Relaxed structures from a DFT study of an S vacancy near the interface of amorphous HfO2 on monolayer WS2

They can include metastable forms and reference structures, such as a clean host or a free molecule. Learned potentials proposed many of the starting structures, and made any amorphous part.

A periodic cell (H8Hf46O96S31W16, charge -3, net moment 1 μB), relaxed in HSE06+D3(BJ):
197
Lattice="12.6808 0 0 0 10.9819 0 0 0 19.6542" pbc="T T T"
S 4.365 1.45 1.397
S 7.629 1.46 1.416
S 2.787 9.665 1.431
S 1.198 1.448 1.479
S 2.806 4.181 1.492
S 5.99 4.185 1.471
S 9.191 4.211 1.522
S 12.337 4.19 1.52
S 1.227 6.932 1.489
S 4.38 6.945 1.491
S 10.752 6.947 1.498
S 7.564 6.961 1.484
S 9.156 9.726 1.521
S 12.324 9.713 1.493
S 5.958 9.776 1.51
S 10.757 1.477 1.559
W 2.813 0.514 2.939
W 6.015 0.74 2.963
W 4.407 3.21 2.993
W 7.585 3.245 3.013
W 2.823 6.012 3.036
W 5.98 6.023 3.024
W 9.151 6.059 3.048
W 1.236 8.771 3.022
W 4.348 8.792 3.007
W 7.539 8.799 3.02
W 10.753 8.781 3.035
W 12.343 0.54 3.073
W 9.135 0.572 3.066
W 1.25 3.259 3.057
W 10.756 3.313 3.093
W 12.338 6.031 3.054
S 5.922 9.837 4.51
S 1.325 1.422 4.58
S 7.514 1.501 4.644
S 10.729 1.457 4.641
S 2.885 4.136 4.588
S 5.966 4.144 4.562
S 9.124 4.219 4.597
S 12.367 4.212 4.615
S 1.261 6.942 4.591
S 4.405 6.957 4.563
S 7.536 6.973 4.575
S 10.74 6.957 4.59
S 2.832 9.743 4.567
S 9.127 9.674 4.552
S 12.348 9.668 4.575
H 8.975 10.125 6.641
H 11.462 7.439 6.739
H 8.94 3.377 7.123
O 2.517 2.055 7.293
O 11.918 10.682 7.323
O 12.032 2.58 7.428
H 6.307 5.44 7.379
O 12.188 7.515 7.37
O 9.167 10.719 7.377
Hf 10.704 1.193 7.479
O 6.725 6.282 7.599
O 1.592 4.755 7.661
O 3.65 6.593 7.699
O 8.909 2.834 7.926
O 5.337 3.864 7.854
O 4.309 9.779 7.867
O 1.912 9.764 8.006
Hf 3.102 0.51 8.333
O 5.177 1.079 8.294
Hf 3.596 4.702 8.293
Hf 1.043 2.849 8.366
O 11.01 5.005 8.372
Hf 12.658 9.281 8.414
O 7.562 8.957 8.527
Hf 0.104 5.822 8.574
Hf 6.602 2.581 8.671
Hf 3.254 8.21 8.655
Hf 5.985 10.202 8.863
O 1.3 7.5 9.105
O 7.501 0.653 9.274
O 1.075 1.11 9.334
Hf 7.205 7.026 9.287
O 10.419 0.74 9.417
O 10.72 8.833 9.445
Hf 9.113 10.045 9.405
O 9.11 6.416 9.463
O 2.972 3.207 9.636
O 7.492 4.377 9.609
Hf 9.617 4.39 9.616
O 5.304 8.062 9.603
O 0.565 4.25 9.919
O 3.726 5.524 10.202
O 3.188 0.169 10.348
O 0.458 9.694 10.382
O 12.203 6.535 10.471
O 5.975 2.516 10.552
O 11.106 3.186 10.614
O 3.07 8.278 10.78
O 5.804 10.543 10.802
O 8.464 8.518 10.888
O 8.559 2.617 11.049
Hf 10.227 7.338 10.961
O 6.502 6.199 11.12
Hf 1.197 0.511 11.213
Hf 0.889 7.932 11.201
Hf 10.313 1.543 11.316
Hf 4.63 6.96 11.313
O 8.886 10.903 11.333
O 10.269 5.331 11.398
Hf 7.116 1.042 11.455
Hf 2.975 3.987 11.488
Hf 6.867 4.132 11.591
Hf 12.207 4.664 11.648
Hf 4.059 10.176 11.884
O 1.527 5.404 11.996
O 1.824 2.283 12.131
O 12.057 0.754 12.196
O 11.657 8.241 12.152
O 4.912 4.206 12.322
O 5.235 8.582 12.514
O 2.099 10.224 12.515
Hf 8.288 9.274 12.794
O 9.308 7.378 13.023
O 4.591 0.598 13.085
O 6.889 2.403 13.079
O 8.222 4.651 13.066
O 1.548 7.869 13.055
O 3.785 6.519 13.151
O 7.161 10.85 13.215
O 9.834 1.681 13.309
O 12.34 3.581 13.386
O 9.983 9.813 13.541
O 2.811 4.018 13.715
O 12.222 6.15 13.691
Hf 1.817 6.062 14.016
Hf 11.211 0.355 14.144
Hf 11.082 7.933 14.091
Hf 1.352 2.591 14.167
O 6.058 5.936 14.197
Hf 8.564 2.992 14.326
Hf 8.089 6.268 14.427
Hf 5.052 7.72 14.358
O 7.212 8.286 14.411
Hf 1.644 9.433 14.414
Hf 5.944 0.871 14.501
Hf 4.672 4.461 14.479
O 12.289 9.582 14.54
O 1.735 0.528 14.685
O 3.596 9.084 14.871
O 4.816 2.484 15.152
Hf 11.6 4.774 15.203
O 10.037 6.163 15.165
O 12.468 1.753 15.348
O 0.976 4.554 15.349
O 1.371 7.526 15.4
O 10.227 3.263 15.464
O 7.845 4.521 15.531
O 3.477 5.84 15.486
O 7.563 1.766 15.588
O 5.74 10.279 15.725
O 10.231 0.52 15.814
O 10.002 8.679 15.892
O 2.282 2.583 16.122
O 5.271 7.77 16.363
O 12.022 6.511 16.475
O 7.892 6.912 16.498
O 5.326 4.508 16.583
Hf 1.32 0.711 16.731
Hf 7.103 8.858 16.664
O 1.684 9.66 16.659
Hf 3.946 9.501 16.89
Hf 11.256 2.068 17.052
Hf 4.258 2.454 17.121
O 8.13 10.495 17.124
O 11.862 4.059 17.167
Hf 10.217 7.103 17.155
O 3.374 0.523 17.296
Hf 1.258 3.975 17.323
Hf 0.871 7.715 17.285
O 12.113 0.11 17.397
Hf 7.254 5.043 17.368
Hf 10.299 10.173 17.373
Hf 3.849 5.985 17.476
Hf 7.762 1.504 17.585
O 3.087 7.9 17.796
O 5.823 1.614 17.911
O 1.673 5.913 17.853
O 11.646 8.455 17.944
O 0.572 2.196 18.002
O 3.281 4.003 18.028
O 7.924 3.4 18.096
O 9.793 1.214 18.189
O 5.692 9.316 18.169
O 9.191 5.656 18.252
O 8.997 8.513 18.27
O 5.71 6.026 18.514
H 9.526 4.967 18.834
H 5.844 9.745 19.026
H 8.893 8.432 19.224
H 5.821 6.501 19.344

A periodic cell (H8Hf46O96S31W16, charge +1, net moment 1 μB), relaxed in HSE06+D3(BJ):
197
Lattice="12.6808 0 0 0 10.9819 0 0 0 19.6542" pbc="T T T"
S 4.418 1.312 1.448
S 1.273 1.287 1.527
S 7.578 1.293 1.514
S 2.861 4.053 1.538
S 5.979 4.058 1.509
S 9.189 4.053 1.542
S 12.369 4.051 1.545
S 7.585 6.814 1.542
S 10.777 6.8 1.539
S 2.843 9.579 1.526
S 6.017 9.575 1.54
S 12.37 9.555 1.543
S 10.775 1.31 1.575
S 1.276 6.803 1.556
S 4.413 6.816 1.567
S 9.184 9.564 1.579
W 2.901 0.436 3.048
W 5.946 0.438 3.039
W 4.427 3.073 3.035
W 9.16 0.409 3.101
W 12.373 0.39 3.106
W 1.286 3.119 3.088
W 7.565 3.134 3.054
W 10.777 3.152 3.1
W 2.855 5.877 3.108
W 6.003 5.884 3.087
W 9.171 5.892 3.079
W 12.366 5.885 3.091
W 1.275 8.64 3.094
W 7.577 8.643 3.099
W 10.789 8.631 3.087
W 4.426 8.666 3.088
S 1.331 1.303 4.621
S 7.507 1.33 4.614
S 10.758 1.318 4.641
S 2.894 3.982 4.625
S 5.977 3.999 4.601
S 9.155 4.057 4.62
S 12.378 4.057 4.635
S 1.275 6.799 4.643
S 4.439 6.818 4.639
S 7.584 6.802 4.633
S 10.761 6.791 4.622
S 9.182 9.535 4.613
S 12.374 9.537 4.629
S 2.881 9.614 4.622
S 5.972 9.624 4.629
H 9.059 10.123 6.718
H 11.187 7.448 7.092
O 2.469 2.041 7.206
H 9.044 3.43 7.167
O 12.061 2.586 7.316
O 11.876 10.669 7.255
O 12.104 7.538 7.365
O 9.14 10.825 7.365
H 6.301 5.459 7.477
Hf 10.725 1.217 7.589
O 1.599 4.792 7.612
O 6.732 6.325 7.562
O 3.628 6.655 7.643
O 5.326 3.922 7.805
O 4.301 9.826 7.827
O 8.965 2.828 7.92
O 1.897 9.805 7.951
Hf 3.086 0.547 8.324
O 5.164 1.124 8.261
Hf 1.042 2.883 8.332
Hf 3.596 4.768 8.307
O 11.001 5.031 8.34
Hf 12.643 9.31 8.416
O 7.558 9.014 8.496
Hf 0.1 5.847 8.578
Hf 3.244 8.258 8.641
Hf 6.578 2.622 8.682
Hf 5.969 10.246 8.862
O 1.28 7.553 9.056
O 7.492 0.708 9.267
O 1.047 1.149 9.303
Hf 7.202 7.083 9.275
O 9.101 6.455 9.448
O 10.695 8.861 9.412
Hf 9.095 10.081 9.431
O 10.478 0.727 9.474
O 2.96 3.235 9.585
O 7.489 4.401 9.576
Hf 9.613 4.431 9.622
O 5.293 8.114 9.58
O 0.555 4.282 9.882
O 3.717 5.563 10.188
O 3.163 0.198 10.327
O 0.44 9.736 10.361
O 5.947 2.569 10.544
O 12.203 6.57 10.461
O 11.106 3.214 10.596
O 3.054 8.307 10.76
O 5.787 10.595 10.792
O 8.451 8.563 10.868
Hf 10.219 7.372 10.954
O 8.552 2.669 11.052
O 6.491 6.243 11.088
Hf 1.171 0.553 11.199
Hf 0.881 7.975 11.188
Hf 4.618 7.006 11.308
O 8.875 10.952 11.334
Hf 7.101 1.093 11.449
Hf 10.306 1.595 11.351
O 10.267 5.365 11.387
Hf 2.972 4.003 11.474
Hf 6.859 4.186 11.578
Hf 12.208 4.692 11.643
Hf 4.042 10.225 11.874
O 1.529 5.419 11.975
O 1.81 2.323 12.108
O 11.644 8.287 12.137
O 12.05 0.795 12.219
O 4.906 4.266 12.313
O 5.22 8.626 12.503
O 2.076 10.264 12.495
Hf 8.283 9.327 12.782
O 9.293 7.427 13.009
O 1.533 7.901 13.037
O 4.562 0.67 13.054
O 6.876 2.461 13.066
O 8.202 4.714 13.064
O 3.782 6.562 13.155
O 7.142 10.898 13.194
O 9.825 1.727 13.328
O 12.327 3.609 13.38
O 9.972 9.86 13.548
O 2.81 4.046 13.698
O 12.213 6.181 13.668
Hf 1.808 6.093 13.994
Hf 11.078 7.975 14.069
Hf 11.203 0.391 14.158
Hf 1.348 2.623 14.155
O 6.048 5.989 14.224
Hf 8.562 3.058 14.305
Hf 5.041 7.773 14.347
Hf 8.081 6.324 14.424
O 7.204 8.35 14.41
Hf 1.629 9.473 14.391
Hf 5.92 0.936 14.456
Hf 4.664 4.504 14.46
O 12.276 9.617 14.554
O 1.73 0.566 14.685
O 3.583 9.13 14.85
O 4.82 2.544 15.164
Hf 11.595 4.816 15.187
O 10.028 6.218 15.156
O 0.968 4.583 15.333
O 12.47 1.791 15.369
O 1.387 7.559 15.382
O 10.214 3.311 15.478
O 7.85 4.576 15.546
O 3.461 5.856 15.491
O 7.549 1.828 15.554
O 5.732 10.343 15.682
O 10.214 0.575 15.838
O 9.988 8.744 15.906
O 2.296 2.619 16.125
O 12.02 6.558 16.447
O 5.263 7.843 16.381
O 7.875 6.99 16.512
O 5.316 4.549 16.633
Hf 7.084 8.95 16.585
Hf 1.314 0.75 16.729
O 1.677 9.698 16.654
Hf 3.912 9.535 16.859
Hf 11.255 2.12 17.053
Hf 4.263 2.483 17.12
Hf 10.214 7.147 17.134
O 11.863 4.107 17.176
O 8.108 10.55 17.201
O 3.367 0.562 17.325
Hf 1.258 4.01 17.302
Hf 0.865 7.747 17.253
O 12.101 0.162 17.441
Hf 7.225 5.116 17.353
Hf 10.298 10.212 17.369
Hf 7.78 1.594 17.516
Hf 3.831 6.011 17.46
O 3.092 7.94 17.829
O 5.836 1.595 17.947
O 1.668 5.944 17.875
O 0.589 2.244 18.035
O 11.669 8.48 17.961
O 3.281 4.021 18.075
O 9.771 1.322 18.219
O 7.832 3.477 18.174
O 5.669 9.502 18.158
O 9.203 5.695 18.262
O 9.057 8.553 18.311
H 5.849 10.4 18.467
H 9.578 4.879 18.601
O 5.691 6.15 18.557
H 5.853 7.007 18.958
H 8.982 8.408 19.253

A periodic cell (H16Hf92O192S63W32), relaxed in HSE06+D3(BJ):
395
Lattice="12.6809 10.9819 0 -12.6808 10.9819 0 0 0 19.6542" pbc="T T T"
S -8.232 12.325 1.42
S 1.308 1.317 1.501
S -3.451 4.077 1.539
S -0.278 4.074 1.524
S 2.897 4.078 1.518
S -5.055 6.842 1.522
S -1.868 6.822 1.517
S 1.31 6.824 1.532
S 7.616 6.828 1.526
S -9.804 9.61 1.492
S -6.63 9.608 1.514
S -3.46 9.594 1.549
S -0.274 9.584 1.524
S -5.072 12.301 1.491
S 7.626 12.32 1.54
S -6.668 15.062 1.493
S -3.454 15.054 1.526
S -0.281 15.059 1.543
S 6.038 15.067 1.539
S -1.872 17.803 1.517
S 1.3 17.818 1.529
S 4.445 17.828 1.547
S -0.278 20.568 1.513
S 4.446 6.842 1.562
S 2.889 9.586 1.55
S 6.039 9.581 1.566
S 9.217 9.59 1.558
S -1.874 12.322 1.56
S 1.293 12.319 1.558
S 4.452 12.322 1.559
S 10.818 12.322 1.557
S 2.871 15.062 1.566
W -9.744 11.445 3.018
W -6.708 11.452 3.014
W -8.218 14.075 3.015
W -5.081 14.137 3.037
W -0.264 0.413 3.085
W 1.323 3.146 3.067
W -1.859 3.176 3.093
W -6.635 5.93 3.079
W -3.468 5.923 3.068
W -0.277 5.907 3.073
W 2.887 5.894 3.094
W 6.035 5.897 3.078
W 7.622 8.647 3.09
W -8.219 8.703 3.061
W -5.066 8.676 3.072
W -1.86 8.654 3.062
W 1.301 8.65 3.083
W 4.461 8.66 3.113
W -3.494 11.416 3.081
W -0.292 11.395 3.102
W 2.871 11.408 3.115
W 6.044 11.409 3.107
W 9.216 11.416 3.094
W 1.289 14.148 3.116
W -1.879 14.159 3.096
W 4.463 14.156 3.106
W 7.632 14.159 3.081
W -3.475 16.892 3.063
W -0.284 16.902 3.079
W 2.876 16.909 3.096
W -1.855 19.637 3.062
W 1.308 19.66 3.064
S 1.371 1.327 4.602
S 2.929 4.004 4.613
S -3.459 4.1 4.63
S -0.256 4.083 4.623
S -1.879 6.823 4.606
S 1.304 6.811 4.637
S 4.469 6.809 4.647
S 7.626 6.807 4.627
S -5.053 6.85 4.622
S -0.283 9.549 4.62
S 9.231 9.549 4.599
S -9.766 9.648 4.601
S -3.466 9.558 4.593
S -6.675 9.655 4.609
S -5.148 12.334 4.599
S -1.913 12.32 4.638
S 7.631 12.336 4.646
S 10.815 12.32 4.636
S -6.671 14.993 4.592
S -3.501 15.061 4.612
S -0.297 15.089 4.645
S 6.056 15.087 4.635
S -1.889 17.806 4.606
S 1.302 17.836 4.633
S 4.469 17.851 4.624
S -0.267 20.543 4.612
S 2.869 9.564 4.656
S 6.055 9.571 4.662
S 1.273 12.31 4.657
S 4.461 12.326 4.662
S 2.885 15.082 4.658
H -3.659 10.117 6.695
H 9.023 10.12 6.698
H -1.436 7.445 6.981
H -1.44 18.423 6.982
H -3.681 3.418 7.159
O -10.215 13.022 7.235
O 2.467 13.034 7.24
H -3.686 14.398 7.155
O -0.642 2.585 7.35
O -0.814 10.669 7.276
O 11.872 10.669 7.275
O -0.646 13.564 7.348
O -0.563 7.531 7.373
O -3.557 10.795 7.366
O 9.13 10.798 7.369
O -0.567 18.509 7.371
H 6.281 5.446 7.468
H 6.274 16.428 7.462
O 1.584 4.78 7.629
O -5.974 6.306 7.572
O 6.707 6.31 7.577
Hf -1.982 12.188 7.561
Hf 10.707 12.189 7.565
O 1.575 15.761 7.632
O 3.615 6.641 7.665
O 3.614 17.611 7.661
O -8.395 9.807 7.839
O 4.284 9.817 7.84
O -7.371 14.888 7.818
O 5.308 14.881 7.818
O -3.755 13.807 7.918
O 8.931 13.811 7.924
O -10.797 9.788 7.967
O 1.883 9.798 7.975
Hf 1.029 2.872 8.345
Hf 3.579 4.753 8.309
Hf -9.609 11.513 8.328
Hf 3.073 11.523 8.336
O -7.53 12.089 8.267
O 5.15 12.094 8.277
Hf 1.019 13.854 8.35
Hf 3.575 15.724 8.306
O -1.693 5.022 8.351
Hf -0.051 9.303 8.42
O -1.697 16.001 8.352
Hf -0.051 20.281 8.417
O -5.141 8.992 8.504
O 7.541 8.998 8.503
Hf 0.085 5.838 8.58
Hf -9.451 8.237 8.646
Hf 3.228 8.248 8.649
Hf 0.081 16.819 8.582
Hf -6.116 13.591 8.677
Hf 6.568 13.593 8.682
Hf -6.726 10.229 8.861
Hf 5.955 10.233 8.865
O 1.268 7.538 9.074
O 1.268 18.517 9.074
O 1.037 1.135 9.313
Hf -5.497 7.061 9.278
Hf 7.185 7.069 9.28
O -5.205 11.672 9.268
O 7.477 11.674 9.27
O 1.035 12.118 9.316
O -1.997 8.853 9.423
Hf -3.6 10.067 9.423
Hf 9.082 10.069 9.424
O -1.998 19.833 9.422
O -3.595 6.442 9.451
O -2.238 11.711 9.458
O 10.446 11.711 9.46
O -3.597 17.423 9.454
O 2.947 3.228 9.602
Hf -3.084 4.419 9.62
O -7.404 8.093 9.588
O 5.278 8.103 9.589
O 2.944 14.203 9.606
O -5.211 15.373 9.584
Hf -3.086 15.399 9.624
O 7.471 15.378 9.585
O 0.542 4.272 9.896
O 0.538 15.253 9.898
O 3.7 5.553 10.197
O 3.701 16.528 10.194
O -9.531 11.169 10.335
O 3.151 11.174 10.34
O 0.425 9.723 10.372
O 0.425 20.705 10.368
O -0.497 6.559 10.466
O -6.746 13.533 10.543
O 5.937 13.536 10.548
O -0.497 17.541 10.469
O -1.592 3.205 10.602
O -1.593 14.186 10.604
O 3.041 8.3 10.769
O -6.91 10.577 10.793
O 5.773 10.58 10.797
O 3.041 19.277 10.767
O -4.244 8.549 10.872
O 8.435 8.55 10.873
Hf -2.478 7.361 10.955
O -4.144 13.635 11.049
Hf -2.479 18.343 10.955
O -6.205 6.229 11.1
O 6.474 6.229 11.096
O 8.536 13.637 11.051
Hf 0.864 7.96 11.193
Hf -11.522 11.521 11.204
Hf 1.159 11.521 11.207
Hf 0.864 18.944 11.192
Hf 4.603 6.995 11.311
O -3.821 10.935 11.332
O 8.86 10.937 11.334
Hf -2.391 12.56 11.342
Hf 10.29 12.562 11.343
Hf 4.602 17.97 11.312
O -2.432 5.354 11.391
Hf -5.594 12.058 11.445
O -2.433 16.336 11.392
Hf 2.953 3.998 11.479
Hf 7.088 12.06 11.45
Hf 2.955 14.976 11.482
Hf -0.492 4.682 11.646
Hf -5.841 15.15 11.579
Hf 6.842 15.152 11.582
Hf -0.493 15.664 11.649
Hf -8.655 10.206 11.876
Hf 4.027 10.21 11.881
O 1.508 5.415 11.984
O 1.51 16.391 11.986
O 1.794 2.31 12.116
O -1.052 8.272 12.142
O 1.794 13.291 12.119
O -1.053 19.255 12.143
O -0.648 0.782 12.215
O -0.648 11.763 12.215
O 4.888 4.246 12.317
O 4.89 15.232 12.319
O -7.474 8.61 12.506
O 5.206 8.613 12.511
O -10.62 10.246 12.499
O 2.063 10.251 12.505
Hf -4.416 9.311 12.783
Hf 8.264 9.311 12.784
O -3.404 7.412 13.013
O 1.518 7.89 13.044
O -3.406 18.394 13.012
O 1.517 18.868 13.043
O -4.492 4.696 13.065
O -8.136 11.63 13.06
O 4.547 11.634 13.064
O -5.821 13.425 13.064
O 6.861 13.426 13.069
O -4.495 15.678 13.061
O 3.764 6.548 13.155
O -5.555 10.882 13.193
O 7.128 10.884 13.199
O 3.765 17.53 13.159
O -2.873 12.694 13.322
O 9.808 12.694 13.323
O -0.371 3.6 13.384
O -0.371 14.579 13.386
O -2.726 9.846 13.545
O 9.954 9.845 13.545
O 2.79 4.037 13.705
O -0.484 6.171 13.678
O 2.793 15.016 13.707
O -0.486 17.149 13.674
Hf 1.79 6.083 14.001
Hf 1.792 17.062 14.002
Hf -1.623 7.962 14.074
Hf -1.624 18.942 14.074
Hf 1.328 2.611 14.158
O -6.65 5.975 14.223
O 6.03 5.974 14.22
Hf -1.497 11.361 14.155
Hf 11.184 11.359 14.154
Hf 1.33 13.593 14.161
Hf -4.137 14.022 14.303
Hf 8.545 14.021 14.307
Hf -4.616 6.307 14.426
Hf -7.654 7.76 14.351
Hf 5.023 7.756 14.353
O -5.493 8.332 14.412
O 7.186 8.333 14.413
Hf 1.611 9.46 14.399
Hf -4.618 17.289 14.424
Hf 1.609 20.44 14.396
Hf 4.646 4.49 14.464
Hf -6.776 11.898 14.459
Hf 5.906 11.899 14.465
Hf 4.648 15.473 14.469
O -0.422 9.606 14.551
O -0.424 20.585 14.552
O -10.972 11.533 14.683
O 1.713 11.534 14.689
O -9.118 9.111 14.852
O 3.565 9.113 14.857
Hf -1.104 4.802 15.194
O -2.669 6.203 15.159
O -7.882 13.507 15.158
O 4.801 13.508 15.165
Hf -1.105 15.782 15.192
O -2.671 17.183 15.157
O 0.951 4.572 15.339
O 0.95 15.553 15.339
O -0.232 1.776 15.363
O 1.359 7.548 15.389
O -0.231 12.758 15.366
O 1.36 18.528 15.388
O -2.484 3.295 15.475
O -4.851 4.558 15.541
O 3.448 5.853 15.489
O -2.485 14.276 15.474
O -4.852 15.539 15.539
O 3.444 16.828 15.495
O -5.148 12.792 15.554
O 7.533 12.794 15.561
O -6.967 10.318 15.675
O 5.714 10.324 15.688
O -2.485 11.539 15.832
O 10.195 11.538 15.831
O -2.709 8.725 15.901
O 9.966 8.725 15.901
O 2.273 2.603 16.123
O 2.274 13.587 16.128
O -7.437 7.825 16.382
O 5.246 7.826 16.382
O -0.68 6.536 16.463
O -4.822 6.968 16.508
O 7.858 6.966 16.507
O -0.682 17.521 16.456
Hf -5.615 8.926 16.598
Hf 7.067 8.925 16.601
O -7.384 15.515 16.618
O 5.298 15.515 16.623
O -11.025 9.683 16.655
O 1.658 9.684 16.659
Hf -11.388 11.716 16.728
Hf 1.295 11.718 16.733
Hf -8.786 9.519 16.861
Hf 3.898 9.522 16.866
Hf -1.446 2.102 17.052
Hf -2.486 7.133 17.139
Hf -1.445 13.084 17.054
Hf -8.438 13.448 17.116
Hf 4.244 13.453 17.123
Hf -2.488 18.114 17.138
O -0.837 4.087 17.176
O -4.592 10.533 17.184
O 8.088 10.534 17.189
O -0.838 15.072 17.175
Hf 1.238 3.993 17.307
Hf 0.846 7.733 17.264
O -9.334 11.528 17.316
O 3.349 11.53 17.323
Hf 1.238 14.977 17.309
Hf 0.843 18.715 17.262
Hf -5.467 5.094 17.355
Hf -2.404 10.198 17.369
Hf 10.275 10.198 17.369
O -0.6 11.128 17.432
O 12.08 11.127 17.43
Hf -5.47 16.076 17.352
Hf 3.813 5.998 17.463
Hf -4.921 12.554 17.519
Hf 7.757 12.555 17.527
Hf 3.813 16.98 17.467
O 3.07 7.924 17.821
O 3.069 18.907 17.822
O 1.652 5.928 17.87
O -6.867 12.56 17.93
O 5.812 12.57 17.946
O 1.649 16.912 17.871
O 0.566 2.224 18.027
O -1.038 8.473 17.954
O 0.564 13.209 18.03
O -1.04 19.454 17.953
O 3.262 4.006 18.06
O 3.261 14.991 18.068
O -7.034 9.488 18.151
O 5.651 9.471 18.162
O -2.929 12.278 18.207
O 9.752 12.277 18.208
O -4.858 14.436 18.16
O 7.829 14.437 18.162
O -3.502 16.658 18.25
O -3.5 5.677 18.251
O -3.661 8.539 18.296
O 9.018 8.537 18.296
O -7.003 6.102 18.544
O 5.674 6.104 18.543
H 5.831 10.348 18.523
H -6.856 10.376 18.486
H -3.13 4.886 18.651
H -3.132 15.87 18.654
H -6.839 6.875 19.087
H 5.836 6.888 19.073
H -3.751 8.421 19.242
H 8.93 8.421 19.242
